Relaxed structures from a DFT study of Cr on Al's site at the antiphase boundary on (112) in NiAl (Pm-3m)

They can include metastable forms and reference structures, such as a clean host or a free molecule. Learned potentials proposed many of the starting structures, and made any amorphous part.

A guest at one site (Al83CrNi84, net moment 4 μB), relaxed in r2SCAN:
168
Lattice="8.1003 0 0 0 9.9208 0 -2.0251 -2.4997 24.6949" pbc="T T T"
Cr 2.025 0.835 0.511
Al 6.075 0.836 0.509
Ni 6.075 3.316 0.512
Ni 2.025 3.357 0.514
Al 2.025 5.796 0.509
Al 6.075 5.797 0.509
Ni 2.025 8.236 0.511
Ni 6.075 8.278 0.514
Ni -0.03 1.676 1.699
Ni 4.081 1.676 1.699
Al -0.003 4.149 1.682
Al 4.054 4.149 1.682
Ni -0.004 6.63 1.68
Ni 4.055 6.63 1.68
Al 0.019 9.12 1.668
Al 4.031 9.12 1.668
Al 2.026 2.472 2.829
Al 6.076 7.459 2.845
Ni 2.025 -0.005 2.892
Ni 6.075 0.01 2.851
Al 6.076 2.499 2.86
Ni 2.025 4.965 2.855
Ni 6.076 4.983 2.852
Al 2.025 7.445 2.853
Al -0.003 0.837 4.027
Al 4.053 0.837 4.027
Ni 0.002 3.314 4.017
Ni 4.049 3.314 4.017
Al 0.001 5.799 4.02
Al 4.05 5.8 4.02
Ni -0.003 8.277 4.013
Ni 4.054 8.277 4.013
Ni 2.026 1.668 5.193
Ni 6.076 1.672 5.2
Al 2.025 4.145 5.184
Al 6.076 4.152 5.185
Ni 2.026 6.623 5.193
Ni 6.076 6.635 5.188
Al 2.026 9.104 5.197
Al 6.076 9.111 5.187
Ni -0.001 0.02 6.367
Ni 4.052 0.02 6.367
Al 0.001 2.494 6.367
Al 4.049 2.494 6.367
Ni 0 4.978 6.358
Ni 4.051 4.978 6.357
Al 0.001 7.453 6.364
Al 4.05 7.454 6.364
Al 2.026 0.846 7.53
Al 6.075 0.848 7.53
Ni 2.025 3.328 7.51
Ni 6.076 3.332 7.51
Al 2.025 5.805 7.527
Al 6.075 5.809 7.524
Ni 2.025 8.288 7.514
Ni 6.076 8.291 7.513
Al 0.001 -0.842 8.706
Al 4.05 -0.842 8.706
Ni 0 1.65 8.734
Ni 4.05 1.651 8.734
Al 0.001 4.119 8.703
Al 4.05 4.119 8.703
Ni 0 6.611 8.732
Ni 4.05 6.611 8.732
Ni 2.025 0.048 9.818
Ni 6.076 0.048 9.816
Al 2.025 2.561 9.842
Al 6.076 2.561 9.841
Ni 2.025 5.009 9.817
Ni 6.076 5.009 9.812
Al 2.025 7.52 9.843
Al 6.075 7.52 9.842
Al 0 0.671 10.991
Al 4.05 0.67 10.991
Al -0.001 5.631 10.99
Al 4.051 5.631 10.99
Ni 0 3.14 11.107
Ni 4.051 3.139 11.108
Ni -0.001 8.1 11.109
Ni 4.051 8.099 11.109
Ni 2.026 -0.656 12.27
Ni 6.075 -0.653 12.269
Ni 2.026 4.304 12.27
Ni 6.075 4.308 12.268
Al 2.025 1.813 12.387
Al 6.075 1.815 12.387
Al 2.025 6.772 12.388
Al 6.076 6.776 12.388
Al 0 -0.077 13.536
Al 4.05 -0.077 13.536
Al 0 4.883 13.536
Al 4.05 4.883 13.537
Ni 0 2.436 13.561
Ni 4.05 2.436 13.562
Ni 0.001 7.397 13.563
Ni 4.05 7.396 13.564
Ni 2.025 0.832 14.643
Ni 6.075 0.833 14.643
Ni 2.025 5.792 14.645
Ni 6.075 5.793 14.645
Al 2.025 3.324 14.674
Al 6.075 3.325 14.674
Al 2.025 8.284 14.674
Al 6.075 8.285 14.673
Al 0 1.636 15.849
Al 4.05 1.635 15.849
Ni 0 -0.847 15.865
Ni 4.05 -0.848 15.866
Ni 0 4.113 15.866
Ni 4.05 4.111 15.868
Al 0 6.596 15.85
Al 4.05 6.594 15.851
Al 2.025 -0.01 17.01
Al 6.075 -0.01 17.01
Ni 2.025 2.463 17.017
Ni 6.074 2.462 17.017
Al 2.024 4.949 17.013
Al 6.076 4.949 17.013
Ni 2.025 7.423 17.016
Ni 6.075 7.423 17.015
Al 0 -1.667 18.189
Al 4.05 -1.668 18.188
Ni -0.001 0.814 18.183
Ni 4.05 0.812 18.184
Al 0 3.294 18.191
Al 4.05 3.291 18.194
Ni -0.001 5.775 18.186
Ni 4.05 5.771 18.186
Ni 2.026 -0.832 19.356
Ni 6.073 -0.833 19.356
Al 2.024 1.644 19.357
Al 6.075 1.644 19.357
Ni 2.025 4.13 19.365
Ni 6.075 4.13 19.365
Al 2.024 6.604 19.354
Al 6.076 6.604 19.354
Al 0 -0.004 20.517
Al 4.05 -0.011 20.526
Ni 0 2.476 20.524
Ni 4.05 2.465 20.529
Al 4.05 4.949 20.528
Al 0 4.955 20.529
Ni 0 7.432 20.524
Ni 4.05 7.428 20.517
Al 2.028 -1.664 21.689
Al 6.072 -1.664 21.689
Ni 2.028 0.814 21.699
Ni 6.072 0.814 21.699
Al 2.024 3.294 21.697
Al 6.076 3.294 21.697
Ni 2.023 5.777 21.695
Ni 6.077 5.776 21.696
Ni 0 -0.826 22.824
Ni 4.05 -0.84 22.863
Al 0 1.646 22.862
Al 4.05 1.632 22.87
Ni 0 4.127 22.86
Ni 4.05 4.108 22.862
Al 0 6.618 22.886
Al 4.05 6.593 22.856
Al 2.005 -0.028 24.046
Al 6.094 -0.028 24.046
Ni 2.03 2.461 24.034
Ni 6.07 2.461 24.035
Al 2.029 4.943 24.032
Al 6.071 4.943 24.033
Ni 2.055 7.416 24.014
Ni 6.045 7.415 24.014

A guest at one site (Al83CrNi84, net moment 4 μB), relaxed in r2SCAN:
168
Lattice="8.1003 0 0 0 9.9208 0 -2.0251 -2.4997 24.6949" pbc="T T T"
Al 2.025 0.837 0.509
Al 6.076 0.837 0.509
Ni 2.025 3.318 0.511
Ni 6.075 3.317 0.511
Al 2.025 5.798 0.509
Al 6.075 5.797 0.51
Ni 2.025 8.278 0.513
Ni 6.075 8.278 0.514
Ni 0 1.662 1.677
Ni 4.05 1.661 1.677
Al 0 4.143 1.678
Al 4.05 4.142 1.679
Ni 0 6.622 1.678
Ni 4.05 6.62 1.681
Al 0 9.103 1.679
Al 4.05 9.102 1.68
Al 2.025 2.489 2.846
Al 6.076 2.488 2.847
Al 2.025 7.449 2.85
Al 6.076 7.448 2.85
Ni 2.025 0.009 2.851
Ni 6.075 0.008 2.85
Ni 2.025 4.97 2.851
Ni 6.076 4.969 2.851
Al 0 0.836 4.019
Al 4.05 0.833 4.018
Ni 0 3.315 4.012
Ni 4.05 3.311 4.013
Al 0 5.798 4.02
Al 4.051 5.793 4.024
Ni 0 8.277 4.018
Ni 4.05 8.268 4.018
Ni 2.026 1.666 5.185
Ni 6.074 1.665 5.185
Al 2.026 4.147 5.186
Al 6.075 4.147 5.186
Ni 2.027 6.629 5.193
Ni 6.075 6.629 5.194
Al 2.025 9.107 5.185
Al 6.076 9.107 5.185
Ni 0 0.017 6.366
Ni 4.05 0.011 6.358
Al 0 2.496 6.352
Al 4.05 2.488 6.36
Ni 0 4.984 6.357
Ni 4.05 4.97 6.369
Al 4.05 7.447 6.371
Al 0 7.456 6.364
Al 2.03 0.842 7.52
Al 6.071 0.842 7.52
Ni 2.028 3.321 7.515
Ni 6.073 3.32 7.515
Al 2.027 5.803 7.529
Al 6.073 5.802 7.529
Ni 2.018 8.29 7.513
Ni 6.082 8.289 7.513
Al 4.05 -0.854 8.699
Al 0 -0.821 8.747
Ni 4.051 1.647 8.729
Ni 0 1.66 8.677
Al 0 4.125 8.694
Al 4.05 4.103 8.709
Ni 0 6.618 8.713
Ni 4.05 6.593 8.742
Ni 2.04 0.039 9.805
Ni 6.06 0.038 9.806
Ni 2.022 4.991 9.821
Ni 6.078 4.991 9.821
Al 2.02 7.514 9.843
Al 6.08 7.514 9.844
Al 2 2.534 9.851
Al 6.101 2.534 9.852
Al 4.05 0.652 10.988
Al 4.05 5.608 10.992
Al 0 5.669 10.976
Cr 0.001 0.743 11.066
Ni 4.05 3.122 11.089
Ni 0.001 3.256 11.102
Ni 0 8.094 11.128
Ni 4.049 8.071 11.093
Ni 2.059 -0.689 12.271
Ni 6.04 -0.691 12.271
Ni 2.051 4.295 12.282
Ni 6.051 4.294 12.282
Al 2.023 1.793 12.383
Al 6.078 1.791 12.384
Al 2.032 6.759 12.392
Al 6.068 6.758 12.392
Al -0.001 -0.088 13.498
Ni 0 2.429 13.548
Ni 4.051 2.444 13.547
Al 0 4.876 13.52
Al 4.05 -0.055 13.551
Al 4.05 4.9 13.551
Ni 0 7.381 13.563
Ni 4.05 7.428 13.554
Ni 2.022 0.833 14.654
Ni 6.078 0.833 14.655
Al 2.027 3.323 14.67
Al 6.073 3.323 14.671
Ni 2.021 5.793 14.65
Ni 6.08 5.793 14.651
Al 2.024 8.285 14.676
Al 6.076 8.285 14.676
Ni 0 -0.84 15.848
Al 0 1.636 15.846
Al 4.05 1.642 15.849
Al 4.05 6.602 15.849
Ni 4.05 -0.844 15.873
Ni 0 4.107 15.856
Ni 4.05 4.116 15.87
Al 0 6.596 15.853
Al 2.022 -0.009 17.014
Al 6.077 -0.009 17.014
Ni 2.022 2.467 17.016
Ni 6.077 2.467 17.017
Al 2.023 4.952 17.013
Al 6.077 4.951 17.013
Ni 2.023 7.425 17.017
Ni 6.077 7.425 17.017
Al 0 -1.661 18.187
Al 4.05 -1.666 18.193
Ni 0 0.819 18.186
Ni 4.05 0.815 18.182
Al 0 3.298 18.19
Al 4.05 3.295 18.192
Ni 0 5.779 18.19
Ni 4.05 5.775 18.185
Ni 2.024 -0.829 19.362
Ni 6.076 -0.83 19.362
Al 2.025 1.648 19.357
Al 6.075 1.647 19.357
Ni 2.023 4.132 19.362
Ni 6.076 4.132 19.362
Al 2.025 6.609 19.357
Al 6.075 6.609 19.357
Al 0 -0.004 20.527
Al 4.05 -0.006 20.527
Ni 0 2.476 20.526
Ni 4.05 2.473 20.526
Al 0 4.956 20.529
Al 4.05 4.954 20.528
Ni 0 7.437 20.526
Ni 4.05 7.433 20.528
Al 2.026 -1.66 21.698
Al 6.075 -1.66 21.697
Ni 2.025 0.82 21.697
Ni 6.075 0.821 21.698
Al 2.025 3.3 21.697
Al 6.075 3.3 21.697
Ni 2.025 5.781 21.698
Ni 6.075 5.781 21.698
Ni 0 -0.836 22.862
Ni 4.05 -0.836 22.865
Al 0 1.646 22.866
Al 4.05 1.645 22.866
Ni 0 4.126 22.864
Ni 4.05 4.124 22.865
Al 0 6.606 22.868
Al 4.05 6.605 22.868
Al 2.025 -0.009 24.035
Al 6.075 -0.009 24.035
Ni 2.025 2.471 24.035
Ni 6.075 2.471 24.034
Al 2.025 4.952 24.037
Al 6.075 4.952 24.036
Ni 2.025 7.432 24.036
Ni 6.075 7.433 24.036

A guest at one site (Al83CrNi84, net moment 3.9 μB), relaxed in r2SCAN:
168
Lattice="8.1003 0 0 0 9.9208 0 -2.0251 -2.4997 24.6949" pbc="T T T"
Al 2.025 0.832 0.508
Al 6.075 0.832 0.508
Ni 2.025 3.313 0.51
Ni 6.075 3.313 0.51
Al 2.025 5.793 0.509
Al 6.075 5.793 0.509
Ni 2.025 8.272 0.511
Ni 6.075 8.272 0.511
Ni 0 1.654 1.675
Ni 4.051 1.655 1.676
Al 0 4.136 1.677
Al 4.05 4.136 1.677
Ni 0 6.614 1.679
Ni 4.05 6.615 1.679
Al 0.001 9.095 1.678
Al 4.049 9.095 1.677
Ni 2.025 0.002 2.848
Ni 6.075 -0.003 2.847
Al 2.025 2.48 2.845
Al 6.076 2.479 2.844
Ni 2.025 4.959 2.848
Al 2.025 7.439 2.848
Al 6.076 7.438 2.849
Ni 6.075 4.96 2.85
Al 0 0.824 4.013
Al 4.05 0.825 4.013
Ni 0 3.3 4.009
Ni 4.05 3.301 4.01
Al 0.001 5.783 4.021
Al 4.049 5.783 4.021
Ni 0 8.264 4.015
Ni 4.051 8.263 4.015
Ni 2.025 1.653 5.186
Ni 6.075 1.65 5.18
Al 2.025 4.135 5.183
Al 6.076 4.131 5.182
Ni 2.025 6.619 5.19
Ni 6.076 6.609 5.191
Al 2.025 9.097 5.18
Al 6.075 9.09 5.181
Ni 0.001 -0.001 6.349
Ni 4.049 -0.001 6.349
Al -0.001 2.475 6.353
Al 4.052 2.475 6.353
Ni -0.001 4.953 6.367
Ni 4.052 4.953 6.367
Al 0.001 7.43 6.359
Al 4.05 7.431 6.359
Al 2.025 0.848 7.539
Al 6.075 0.813 7.513
Ni 2.025 3.313 7.498
Ni 6.076 3.307 7.509
Al 2.025 5.792 7.519
Al 6.075 5.773 7.53
Ni 2.025 8.284 7.499
Ni 6.076 8.25 7.504
Al -0.007 -0.867 8.692
Al 4.058 -0.867 8.692
Ni -0.025 1.619 8.693
Ni 4.074 1.62 8.694
Al 0.024 4.079 8.725
Al 4.027 4.079 8.725
Ni -0.008 6.583 8.723
Ni 4.059 6.582 8.723
Ni 2.025 -0.027 9.787
Ni 6.076 0.011 9.818
Al 6.076 2.517 9.826
Ni 2.025 5.038 9.815
Ni 6.075 4.963 9.821
Al 2.025 7.494 9.826
Al 6.075 7.486 9.836
Cr 2.025 2.514 9.925
Al 0.022 0.693 10.967
Al 4.028 0.691 10.966
Al -0.005 5.636 10.991
Al 4.055 5.635 10.991
Ni -0.065 3.163 11.141
Ni 4.117 3.161 11.141
Ni -0.005 8.111 11.098
Ni 4.055 8.11 11.098
Ni 2.025 -0.629 12.259
Ni 6.075 -0.641 12.273
Ni 2.026 4.321 12.257
Ni 6.075 4.341 12.302
Al 2.026 1.844 12.396
Al 6.075 1.829 12.39
Al 2.026 6.797 12.382
Al 6.075 6.796 12.397
Al -0.002 -0.056 13.528
Al 4.052 -0.055 13.529
Al 0.004 4.903 13.543
Al 4.047 4.904 13.543
Ni 0 2.455 13.579
Ni 4.05 2.457 13.581
Ni 0.002 7.415 13.564
Ni 4.048 7.417 13.565
Ni 6.075 0.848 14.65
Ni 2.025 0.853 14.639
Ni 2.025 5.816 14.639
Al 2.025 3.346 14.683
Al 6.075 3.344 14.683
Ni 6.075 5.814 14.656
Al 2.025 8.307 14.672
Al 6.075 8.305 14.676
Ni 0.003 -0.827 15.865
Ni 4.047 -0.826 15.865
Al 0.001 1.652 15.858
Al 4.049 1.652 15.858
Ni 0.001 4.133 15.876
Ni 4.048 4.133 15.875
Al 0.002 6.615 15.853
Al 4.049 6.615 15.853
Al 2.025 0.007 17.014
Al 6.075 0.003 17.015
Ni 2.025 2.482 17.024
Ni 6.075 2.477 17.021
Al 2.025 4.968 17.016
Al 6.075 4.965 17.018
Ni 2.025 7.443 17.018
Ni 6.075 7.436 17.015
Al -0.001 -1.653 18.192
Al 4.051 -1.653 18.191
Ni -0.001 0.826 18.19
Ni 4.05 0.825 18.19
Al -0.001 3.306 18.197
Al 4.05 3.306 18.197
Ni 0 5.786 18.189
Ni 4.049 5.786 18.189
Ni 2.025 -0.82 19.363
Ni 6.075 -0.822 19.364
Al 2.025 1.656 19.36
Al 6.075 1.655 19.36
Ni 2.025 4.141 19.366
Ni 6.075 4.139 19.366
Al 2.025 6.618 19.358
Al 6.075 6.616 19.358
Al -0.001 0 20.53
Al 4.05 0 20.53
Ni 0 2.479 20.529
Ni 4.05 2.479 20.529
Al 0 4.96 20.53
Al 4.05 4.961 20.53
Ni 0 7.439 20.526
Ni 4.05 7.44 20.526
Al 2.025 -1.657 21.698
Al 6.076 -1.657 21.698
Ni 2.025 0.823 21.699
Ni 6.075 0.825 21.701
Al 2.025 3.303 21.699
Al 6.075 3.304 21.699
Ni 2.025 5.784 21.698
Ni 6.075 5.785 21.699
Ni 0.001 -0.834 22.865
Ni 4.05 -0.835 22.864
Al 0 1.645 22.868
Al 4.05 1.646 22.868
Ni 0 4.125 22.865
Ni 4.05 4.125 22.865
Al 0 6.606 22.867
Al 4.05 6.606 22.867
Al 2.025 -0.011 24.035
Al 6.075 -0.011 24.035
Ni 2.025 2.469 24.035
Ni 6.075 2.469 24.035
Al 2.025 4.949 24.036
Al 6.075 4.949 24.036
Ni 2.026 7.429 24.035
Ni 6.075 7.43 24.035

A guest at one site (Al83CrNi84, net moment 4 μB), relaxed in r2SCAN:
168
Lattice="8.1003 0 0 0 9.9208 0 -2.0251 -2.4997 24.6949" pbc="T T T"
Al 2.025 0.838 0.507
Al 6.075 0.838 0.506
Ni 2.025 3.319 0.513
Ni 6.074 3.319 0.513
Al 2.025 5.798 0.51
Al 6.076 5.798 0.509
Ni 2.025 8.279 0.512
Ni 6.075 8.279 0.511
Ni 0 1.663 1.678
Ni 4.05 1.665 1.676
Al 0 4.145 1.68
Al 4.05 4.145 1.681
Ni 0 6.624 1.68
Ni 4.051 6.624 1.678
Al 0 9.104 1.68
Al 4.05 9.106 1.676
Ni 2.026 0.012 2.845
Ni 6.074 0.012 2.845
Al 2.025 2.491 2.849
Al 6.076 2.491 2.849
Al 2.023 7.452 2.847
Al 6.078 7.452 2.847
Ni 2.026 4.973 2.852
Ni 6.075 4.974 2.853
Al 0 0.842 4.017
Al 4.05 0.841 4.016
Ni 0 3.319 4.014
Ni 4.05 3.315 4.015
Al 0 5.802 4.024
Al 4.05 5.8 4.019
Ni 0 8.277 4.021
Ni 4.05 8.277 4.005
Ni 2.029 1.672 5.191
Ni 6.072 1.672 5.192
Al 2.024 4.152 5.185
Al 6.077 4.152 5.185
Ni 2.024 6.634 5.19
Ni 6.077 6.634 5.19
Al 2.028 9.115 5.178
Al 6.073 9.115 5.178
Ni 0 0.026 6.343
Ni 4.05 0.028 6.358
Al 0 2.499 6.363
Al 4.051 2.493 6.366
Ni 0 4.988 6.365
Ni 4.05 4.979 6.356
Al 0 7.469 6.392
Al 4.05 7.454 6.352
Al 2.008 0.842 7.535
Al 6.092 0.842 7.535
Ni 2.032 3.333 7.511
Ni 6.069 3.333 7.511
Al 2.029 5.813 7.527
Al 6.072 5.812 7.527
Ni 2.058 8.288 7.492
Ni 6.042 8.288 7.493
Cr 0 -0.844 8.718
Al 4.05 -0.82 8.705
Ni 0 1.687 8.74
Ni 4.05 1.672 8.73
Al 0 4.12 8.706
Al 4.051 4.138 8.702
Ni 0 6.568 8.745
Ni 4.05 6.633 8.733
Ni 2.062 0.095 9.831
Ni 6.038 0.094 9.831
Al 2.031 2.587 9.847
Al 6.069 2.587 9.848
Ni 2.038 5.032 9.819
Ni 6.063 5.032 9.82
Al 2.006 7.559 9.835
Al 6.095 7.558 9.835
Al 0 0.616 10.961
Al 4.05 0.706 11.01
Al 0 5.588 10.998
Al 4.05 5.662 10.991
Ni 0 3.094 11.123
Ni 4.05 3.181 11.11
Ni 0.001 8.043 11.149
Ni 4.05 8.122 11.1
Ni 2.014 -0.669 12.265
Ni 6.086 -0.67 12.264
Ni 2.005 4.294 12.269
Ni 6.095 4.293 12.269
Al 2 1.8 12.382
Al 6.1 1.799 12.383
Al 2.011 6.762 12.382
Al 6.09 6.761 12.382
Al 0 -0.075 13.537
Al 4.05 -0.099 13.53
Ni 4.05 2.403 13.538
Al 4.05 4.861 13.521
Ni 4.05 7.372 13.544
Ni 0 2.448 13.583
Al 0 4.888 13.553
Ni 0 7.4 13.583
Ni 2.027 0.824 14.644
Ni 6.073 0.824 14.644
Ni 2.031 5.783 14.645
Ni 6.069 5.783 14.645
Al 2.032 3.315 14.672
Al 6.068 3.314 14.672
Al 2.029 8.275 14.672
Al 6.071 8.275 14.673
Al 4.05 1.628 15.844
Al 4.05 6.589 15.846
Ni 0 -0.856 15.865
Ni 4.05 -0.855 15.863
Al 0 1.625 15.855
Ni 0 4.101 15.871
Ni 4.05 4.108 15.86
Al 0 6.586 15.857
Al 2.025 -0.018 17.012
Al 6.074 -0.018 17.012
Ni 2.027 2.456 17.016
Ni 6.072 2.456 17.016
Al 2.027 4.943 17.012
Al 6.073 4.943 17.013
Ni 2.028 7.416 17.017
Ni 6.072 7.416 17.017
Al -0.001 -1.674 18.191
Al 4.05 -1.67 18.191
Ni 0 0.804 18.186
Ni 4.049 0.811 18.184
Al 0 3.285 18.193
Al 4.05 3.29 18.189
Ni 0 5.764 18.185
Ni 4.05 5.771 18.187
Ni 2.025 -0.835 19.362
Ni 6.075 -0.835 19.363
Al 2.025 1.641 19.356
Al 6.075 1.641 19.356
Ni 2.025 4.126 19.362
Ni 6.075 4.125 19.363
Al 2.025 6.602 19.357
Al 6.075 6.601 19.357
Al 0 -0.011 20.528
Al 4.05 -0.009 20.527
Ni 0 2.468 20.526
Ni 4.05 2.471 20.524
Al 0 4.949 20.528
Al 4.05 4.951 20.528
Ni 0 7.428 20.527
Ni 4.05 7.431 20.525
Al 2.025 -1.664 21.697
Al 6.075 -1.664 21.698
Ni 2.024 0.817 21.696
Ni 6.075 0.817 21.698
Al 2.025 3.296 21.697
Al 6.075 3.296 21.698
Ni 2.025 5.777 21.698
Ni 6.076 5.778 21.698
Ni 0 -0.839 22.864
Ni 4.05 -0.838 22.862
Al 0 1.642 22.867
Al 4.05 1.643 22.867
Ni 0.001 4.121 22.865
Ni 4.05 4.122 22.863
Al 0 6.602 22.867
Al 4.051 6.603 22.866
Al 2.025 -0.009 24.034
Al 6.075 -0.01 24.035
Ni 2.025 2.469 24.036
Ni 6.076 2.469 24.035
Al 6.075 4.95 24.036
Al 2.025 4.95 24.035
Ni 2.025 7.431 24.033
Ni 6.076 7.43 24.036

A guest at one site (Al83CrNi84, net moment 4.1 μB), relaxed in r2SCAN:
168
Lattice="8.1003 0 0 0 9.9208 0 -2.0251 -2.4997 24.6949" pbc="T T T"
Al 2.045 0.856 0.498
Al 6.056 0.856 0.498
Ni 1.995 3.333 0.535
Ni 6.106 3.334 0.535
Al 2.021 5.805 0.513
Al 6.079 5.806 0.513
Ni 2.02 8.288 0.515
Ni 6.08 8.288 0.514
Ni 4.051 1.649 1.72
Ni 0 1.665 1.68
Al 4.051 4.128 1.66
Al 0.001 4.155 1.691
Ni 0 6.638 1.681
Ni 4.051 6.619 1.683
Al 0 9.115 1.676
Al 4.05 9.101 1.684
Ni 2.022 0.015 2.85
Ni 6.078 0.015 2.85
Al 2.026 7.454 2.85
Al 6.075 7.454 2.849
Al 2.023 2.492 2.857
Al 6.079 2.492 2.857
Ni 2.028 4.973 2.854
Ni 6.074 4.973 2.854
Al 0 0.839 4.023
Al 4.05 0.833 4.031
Ni 0 3.317 4.024
Ni 4.051 3.313 4.016
Al 0 5.801 4.02
Al 4.05 5.795 4.019
Ni 0 8.28 4.011
Ni 4.051 8.268 4.017
Ni 2.024 1.67 5.198
Ni 6.077 1.67 5.197
Al 2.027 4.151 5.188
Al 6.074 4.15 5.188
Ni 2.025 6.629 5.189
Ni 6.076 6.629 5.188
Al 2.026 9.111 5.185
Al 6.075 9.111 5.185
Ni 0 0.02 6.363
Ni 4.051 0.018 6.364
Al 0 2.494 6.368
Al 4.051 2.493 6.367
Ni 0 4.982 6.36
Ni 4.051 4.978 6.36
Al 0 7.455 6.362
Al 4.051 7.453 6.365
Al 2.025 0.846 7.53
Al 6.075 0.847 7.53
Ni 2.025 3.33 7.512
Ni 6.076 3.331 7.512
Al 2.026 5.808 7.526
Al 6.075 5.808 7.527
Ni 2.025 8.29 7.511
Ni 6.076 8.291 7.51
Al 0 -0.841 8.704
Al 4.051 -0.843 8.705
Ni 4.051 1.649 8.734
Ni 0 1.651 8.733
Al 0 4.12 8.703
Al 4.051 4.118 8.703
Ni 0 6.612 8.731
Ni 4.051 6.61 8.733
Ni 2.024 0.044 9.816
Ni 6.076 0.049 9.818
Al 2.025 2.558 9.84
Al 6.076 2.562 9.843
Ni 2.024 5.005 9.813
Ni 6.076 5.01 9.816
Al 2.025 7.518 9.84
Al 6.076 7.522 9.842
Al 0.001 0.672 10.991
Al 4.049 0.667 10.991
Al 0.001 5.633 10.99
Al 4.049 5.627 10.99
Ni 0.002 3.141 11.107
Ni 4.048 3.135 11.106
Ni 0.003 8.101 11.109
Ni 4.048 8.096 11.108
Ni 2.027 -0.654 12.27
Ni 6.073 -0.66 12.269
Ni 2.027 4.306 12.269
Ni 6.072 4.301 12.268
Al 2.026 1.814 12.386
Al 6.074 1.81 12.386
Al 2.026 6.775 12.387
Al 6.074 6.769 12.387
Al 0 -0.081 13.534
Al 4.051 -0.077 13.537
Al -0.001 4.88 13.534
Al 4.05 4.884 13.537
Ni -0.001 2.432 13.559
Ni 4.051 2.437 13.561
Ni -0.001 7.392 13.561
Ni 4.051 7.397 13.563
Ni 2.024 0.832 14.642
Ni 6.076 0.831 14.643
Ni 2.024 5.792 14.644
Ni 6.076 5.79 14.646
Al 2.024 3.324 14.672
Al 6.075 3.322 14.673
Al 2.024 8.284 14.673
Al 6.075 8.282 14.673
Al 0 1.634 15.847
Al 4.05 1.635 15.847
Ni -0.001 -0.849 15.865
Ni 4.05 -0.849 15.865
Ni -0.001 4.111 15.866
Ni 4.05 4.112 15.866
Al 0 6.594 15.85
Al 4.049 6.594 15.851
Al 2.025 -0.012 17.01
Al 6.075 -0.013 17.009
Ni 2.025 2.463 17.013
Ni 6.075 2.461 17.014
Al 2.025 4.949 17.012
Al 6.075 4.947 17.015
Ni 2.025 7.424 17.017
Ni 6.075 7.42 17.016
Al 0.001 -1.669 18.189
Al 4.048 -1.669 18.189
Ni -0.002 0.811 18.18
Ni 4.051 0.811 18.179
Al 0 3.291 18.191
Al 4.049 3.291 18.191
Ni -0.001 5.773 18.189
Ni 4.05 5.773 18.188
Al 2.025 1.649 19.345
Ni 2.025 -0.832 19.36
Ni 6.075 -0.835 19.352
Al 6.075 1.642 19.354
Ni 2.025 4.134 19.36
Ni 6.075 4.122 19.366
Al 2.025 6.607 19.358
Al 6.075 6.601 19.357
Al -0.003 -0.011 20.52
Al 4.053 -0.01 20.52
Ni -0.003 2.466 20.527
Ni 4.053 2.466 20.527
Al 0 4.948 20.528
Al 4.049 4.948 20.527
Ni 0.002 7.429 20.523
Ni 4.048 7.429 20.523
Al 6.075 -1.674 21.686
Al 2.025 -1.647 21.717
Ni 2.024 0.832 21.656
Ni 6.075 0.816 21.696
Al 2.025 3.301 21.693
Al 6.075 3.287 21.7
Ni 2.025 5.783 21.694
Ni 6.075 5.764 21.696
Ni -0.03 -0.853 22.842
Ni 4.08 -0.852 22.842
Al 0.019 1.625 22.878
Al 4.031 1.625 22.878
Ni -0.005 4.114 22.862
Ni 4.055 4.114 22.862
Al -0.004 6.596 22.864
Al 4.054 6.597 22.864
Cr 2.025 -0.009 24.036
Al 6.075 -0.009 24.036
Ni 2.025 2.512 24.037
Ni 6.075 2.47 24.036
Al 2.025 4.951 24.036
Al 6.075 4.951 24.036
Ni 2.025 7.39 24.035
Ni 6.075 7.432 24.036
